Relaxed point defects in LuNi4As2 (P42/mnm)

Each is one defect in a periodic cell, named by the atoms that it adds and removes. Nearby atoms may have rearranged, and its site needn't be the most stable one. Unless it was free, the lattice is the bulk crystal's, which may come from another functional.

One interstitial C atom (As16CLu8Ni32), relaxed in r2SCAN with the lattice free:
57
Lattice="-7.1632 -7.1974 0 -7.2665 7.301 -0.0001 7.2149 -0.0518 -7.3652" pbc="T T T"
Ni -1.079 -4.149 -7.108
Ni 1.158 -3.085 -7.108
As -1.652 -5.852 -5.548
Lu -3.591 -3.569 -5.548
C 0.039 -3.617 -5.548
Ni -0.626 -1.988 -5.548
As -5.631 -1.569 -5.548
As 1.731 -1.382 -5.548
Ni 4.658 -0.774 -5.548
Ni -2.529 -0.532 -5.548
Ni -4.658 0.6 -5.548
Ni 2.585 0.738 -5.548
As -1.557 1.636 -5.548
Ni -6.561 2.056 -5.548
Ni 0.632 2.514 -5.548
Lu -3.596 3.637 -5.548
Ni -0.657 4.751 -5.548
Ni -1.079 -4.149 -3.989
Ni -6.109 4.217 -3.989
Ni -2.948 -6.041 -3.655
As -5.144 -5.125 -3.683
Ni -6.063 -2.952 -3.682
As -2.084 -1.948 -3.68
Ni -4.258 -1.074 -3.676
Lu -7.194 -0.004 -3.673
Lu 0.006 0.072 -3.673
Ni -2.93 1.142 -3.676
As -5.104 2.015 -3.68
Ni -1.125 3.019 -3.682
As -2.044 5.192 -3.683
Ni -4.24 6.109 -3.655
Lu -3.568 -3.591 -1.866
Ni -0.608 -2.493 -1.93
Ni -9.653 -0.509 -1.899
Ni -11.964 0.68 -1.899
As -8.756 1.721 -1.928
Ni -6.58 2.56 -1.93
Lu -3.62 3.658 -1.866
As -5.698 5.648 -1.928
Ni -6.528 -4.689 -1.802
Ni -7.823 -2.441 -1.802
As -5.646 -1.602 -1.804
Ni -2.438 -0.561 -1.832
Ni -4.75 0.628 -1.832
As -1.542 1.669 -1.804
As -9.299 -1.896 -0.051
Ni -4.188 -1.141 -0.076
Ni -11.473 -1.022 -0.056
Lu -7.209 0.124 -0.058
Ni -10.145 1.194 -0.056
Ni -3 1.208 -0.076
As -12.319 2.067 -0.051
Lu -7.245 7.245 -0.058
As -5.195 2.125 -0.048
Ni -8.34 3.071 -0.05
Ni -6.115 4.298 -0.05
As -9.259 5.244 -0.048
